Relaxed crystal structures

NaTa3N4 (P-3m1), relaxed in r2SCAN+rVV10:
{"group": "P-3m1", "cell": {"a": 3.057, "c": 10.96}, "sites": [["Na", "1a", 0, 0, 0], ["Ta", "1b", 0, 0, 0.5], ["Ta", "2d", "2/3", "1/3", 0.2586], ["N", "2d", "1/3", "2/3", 0.1551], ["N", "2d", "1/3", "2/3", 0.3879]]}

NaTa3N4 (P63/mmc), relaxed in r2SCAN+rVV10:
{"group": "P6_3/mmc", "cell": {"a": 3.072, "c": 21.786}, "sites": [["Na", "2a", 0, 0, 0], ["Ta", "2c", "1/3", "2/3", 0.25], ["Ta", "4f", "2/3", "1/3", 0.1271], ["N", "4f", "1/3", "2/3", 0.0778], ["N", "4e", 0, 0, 0.1891]]}

CsTa9Mo6N18 (P-62m), relaxed in r2SCAN+rVV10:
{"group": "P-62m", "cell": {"a": 5.037, "c": 18.898}, "sites": [["Cs", "1a", 0, 0, 0], ["Mo", "6i", 0.6668, 0, 0.195], ["Ta", "6i", 0.6667, 0, 0.347], ["Ta", "3g", 0.6667, 0, 0.5], ["N", "6i", 0.3337, 0, 0.135], ["N", "6i", 0.3333, 0, 0.2726], ["N", "6i", 0.3333, 0, 0.4238]]}

CsTa7Mo6N18 (P-62m), relaxed in r2SCAN+rVV10:
{"group": "P-62m", "cell": {"a": 5.098, "c": 17.823}, "sites": [["Cs", "1a", 0, 0, 0], ["Mo", "6i", 0.3267, 0, 0.2068], ["Ta", "4h", "1/3", "2/3", 0.3526], ["Ta", "3g", 0.675, 0, 0.5], ["N", "6i", 0.6639, 0, 0.1432], ["N", "6i", 0.6624, 0, 0.283], ["N", "6i", 0.3401, 0, 0.4243]]}

TaN (P-6m2), relaxed in r2SCAN+rVV10:
{"group": "P-6m2", "cell": {"a": 2.93, "c": 2.88}, "sites": [["Ta", "1a", 0, 0, 0], ["N", "1d", "1/3", "2/3", 0.5]]}

RbTa7Mo2N10 (P-6m2), relaxed in r2SCAN+rVV10:
{"group": "P-6m2", "cell": {"a": 2.933, "c": 29.716}, "sites": [["Rb", "1a", 0, 0, 0], ["Mo", "2i", "2/3", "1/3", 0.1137], ["Ta", "2i", "2/3", "1/3", 0.2092], ["Ta", "2i", "2/3", "1/3", 0.3062], ["Ta", "2i", "2/3", "1/3", 0.4031], ["Ta", "1f", "2/3", "1/3", 0.5], ["N", "2h", "1/3", "2/3", 0.0736], ["N", "2h", "1/3", "2/3", 0.1617], ["N", "2h", "1/3", "2/3", 0.2579], ["N", "2h", "1/3", "2/3", 0.3547], ["N", "2h", "1/3", "2/3", 0.4516]]}

InTa7Mo2N10 (P-6m2), relaxed in r2SCAN+rVV10:
{"group": "P-6m2", "cell": {"a": 2.92, "c": 29.893}, "sites": [["In", "1c", "1/3", "2/3", 0], ["Mo", "2i", "2/3", "1/3", 0.1155], ["Ta", "2i", "2/3", "1/3", 0.2106], ["Ta", "2i", "2/3", "1/3", 0.3071], ["Ta", "2i", "2/3", "1/3", 0.4035], ["Ta", "1f", "2/3", "1/3", 0.5], ["N", "2h", "1/3", "2/3", 0.0757], ["N", "2h", "1/3", "2/3", 0.1631], ["N", "2h", "1/3", "2/3", 0.259], ["N", "2h", "1/3", "2/3", 0.3554], ["N", "2h", "1/3", "2/3", 0.4518]]}

TlTa7Mo2N10 (P-6m2), relaxed in r2SCAN+rVV10:
{"group": "P-6m2", "cell": {"a": 2.925, "c": 30.197}, "sites": [["Tl", "1c", "1/3", "2/3", 0], ["Mo", "2i", "2/3", "1/3", 0.1194], ["Ta", "2i", "2/3", "1/3", 0.2136], ["Ta", "2i", "2/3", "1/3", 0.3092], ["Ta", "2i", "2/3", "1/3", 0.4046], ["Ta", "1f", "2/3", "1/3", 0.5], ["N", "2h", "1/3", "2/3", 0.0806], ["N", "2h", "1/3", "2/3", 0.1668], ["N", "2h", "1/3", "2/3", 0.2616], ["N", "2h", "1/3", "2/3", 0.3569], ["N", "2h", "1/3", "2/3", 0.4523]]}

TlTa7Mo2N10 (Pmn21), relaxed in r2SCAN+rVV10:
{"group": "Pmn2_1", "cell": {"a": 2.926, "b": 31.183, "c": 5.045}, "sites": [["Tl", "2a", 0, 0.0311, 0.0414], ["Mo", "2a", 0, 0.1305, 0.6657], ["Mo", "2a", 0, 0.8679, 0.6674], ["Ta", "2a", 0, 0.2224, 0.6668], ["Ta", "2a", 0, 0.3151, 0.6667], ["Ta", "2a", 0, 0.4075, 0.6667], ["Ta", "2a", 0, 0.5, 0.6667], ["Ta", "2a", 0, 0.5925, 0.6667], ["Ta", "2a", 0, 0.6849, 0.6667], ["Ta", "2a", 0, 0.7774, 0.6666], ["N", "2a", 0, 0.0934, 0.3295], ["N", "2a", 0, 0.1772, 0.3337], ["N", "2a", 0, 0.269, 0.3335], ["N", "2a", 0, 0.3613, 0.3333], ["N", "2a", 0, 0.4538, 0.3332], ["N", "2a", 0, 0.5462, 0.3332], ["N", "2a", 0, 0.6387, 0.3332], ["N", "2a", 0, 0.7311, 0.3331], ["N", "2a", 0, 0.8232, 0.3322], ["N", "2a", 0, 0.9073, 0.3369]]}

CsTa7Mo2N10 (P-6m2), relaxed in r2SCAN+rVV10:
{"group": "P-6m2", "cell": {"a": 2.951, "c": 29.971}, "sites": [["Cs", "1a", 0, 0, 0], ["Mo", "2i", "2/3", "1/3", 0.1177], ["Ta", "2i", "2/3", "1/3", 0.2123], ["Ta", "2i", "2/3", "1/3", 0.3083], ["Ta", "2i", "2/3", "1/3", 0.4042], ["Ta", "1f", "2/3", "1/3", 0.5], ["N", "2h", "1/3", "2/3", 0.0782], ["N", "2h", "1/3", "2/3", 0.1654], ["N", "2h", "1/3", "2/3", 0.2605], ["N", "2h", "1/3", "2/3", 0.3563], ["N", "2h", "1/3", "2/3", 0.4521]]}

Zr3TaN4 (Pm-3m), relaxed in r2SCAN+rVV10:
{"group": "Pm-3m", "cell": {"a": 4.526}, "sites": [["Ta", "1a", 0, 0, 0], ["Zr", "3c", 0, 0.5, 0.5], ["N", "1b", 0.5, 0.5, 0.5], ["N", "3d", 0.5, 0, 0]]}

TaN (Fm-3m), relaxed in r2SCAN+rVV10:
{"group": "Fm-3m", "cell": {"a": 4.387}, "sites": [["Ta", "4a", 0, 0, 0], ["N", "4b", 0.5, 0.5, 0.5]]}

RbTa7Mo2N10 (P-6m2), relaxed in PBEsol:
{"group": "P-6m2", "cell": {"a": 2.925, "c": 29.59}, "sites": [["Rb", "1a", 0, 0, 0], ["Mo", "2i", "2/3", "1/3", 0.1133], ["Ta", "2i", "2/3", "1/3", 0.2089], ["Ta", "2i", "2/3", "1/3", 0.306], ["Ta", "2i", "2/3", "1/3", 0.403], ["Ta", "1f", "2/3", "1/3", 0.5], ["N", "2h", "1/3", "2/3", 0.0733], ["N", "2h", "1/3", "2/3", 0.1612], ["N", "2h", "1/3", "2/3", 0.2577], ["N", "2h", "1/3", "2/3", 0.3546], ["N", "2h", "1/3", "2/3", 0.4515]]}

RbTa7Mo2N10 (P63/mmc), relaxed in r2SCAN+rVV10:
{"group": "P6_3/mmc", "cell": {"a": 2.933, "c": 59.448}, "sites": [["Rb", "2a", 0, 0, 0], ["Mo", "4f", "2/3", "1/3", 0.0569], ["Ta", "4f", "2/3", "1/3", 0.1047], ["Ta", "4f", "2/3", "1/3", 0.1532], ["Ta", "4f", "2/3", "1/3", 0.2016], ["Ta", "2d", "2/3", "1/3", 0.25], ["N", "4f", "1/3", "2/3", 0.0369], ["N", "4f", "1/3", "2/3", 0.0809], ["N", "4f", "1/3", "2/3", 0.129], ["N", "4f", "1/3", "2/3", 0.1774], ["N", "4f", "1/3", "2/3", 0.2258]]}

RbTa7Mo2N10 (Amm2), relaxed in r2SCAN+rVV10:
{"group": "Amm2", "cell": {"a": 5.837, "b": 69.331, "c": 5.055}, "sites": [["Rb", "4d", 0, 0.2131, 0.029], ["Rb", "4e", 0.5, 0.2143, 0.6124], ["Ta", "2a", 0, 0, 0.6667], ["Ta", "2b", 0.5, 0, 0.6667], ["Ta", "4c", 0.25, 0, 0.1667], ["Ta", "4d", 0, 0.0416, 0.6667], ["Ta", "4e", 0.5, 0.0416, 0.6667], ["Ta", "8f", 0.25, 0.0416, 0.1667], ["Ta", "4d", 0, 0.0832, 0.6667], ["Ta", "4e", 0.5, 0.0832, 0.6667], ["Ta", "8f", 0.25, 0.0832, 0.1667], ["Ta", "4d", 0, 0.1249, 0.6667], ["Ta", "4e", 0.5, 0.1248, 0.6668], ["Ta", "8f", 0.25, 0.1248, 0.1667], ["Mo", "4d", 0, 0.166, 0.6664], ["Mo", "4e", 0.5, 0.1658, 0.6662], ["Mo", "8f", 0.2503, 0.166, 0.1666], ["N", "4d", 0, 0.0208, 0.3334], ["N", "4e", 0.5, 0.0208, 0.3334], ["N", "8f", 0.25, 0.0208, 0.8334], ["N", "4d", 0, 0.0624, 0.3334], ["N", "4e", 0.5, 0.0624, 0.3334], ["N", "8f", 0.25, 0.0624, 0.8334], ["N", "4d", 0, 0.1039, 0.3334], ["N", "4e", 0.5, 0.1039, 0.3333], ["N", "8f", 0.25, 0.1039, 0.8334], ["N", "4d", 0, 0.1452, 0.3337], ["N", "4e", 0.5, 0.1452, 0.3328], ["N", "8f", 0.2497, 0.1452, 0.8336], ["N", "4d", 0, 0.1829, 0.337], ["N", "4e", 0.5, 0.1827, 0.3303], ["N", "8f", 0.252, 0.183, 0.8325]]}
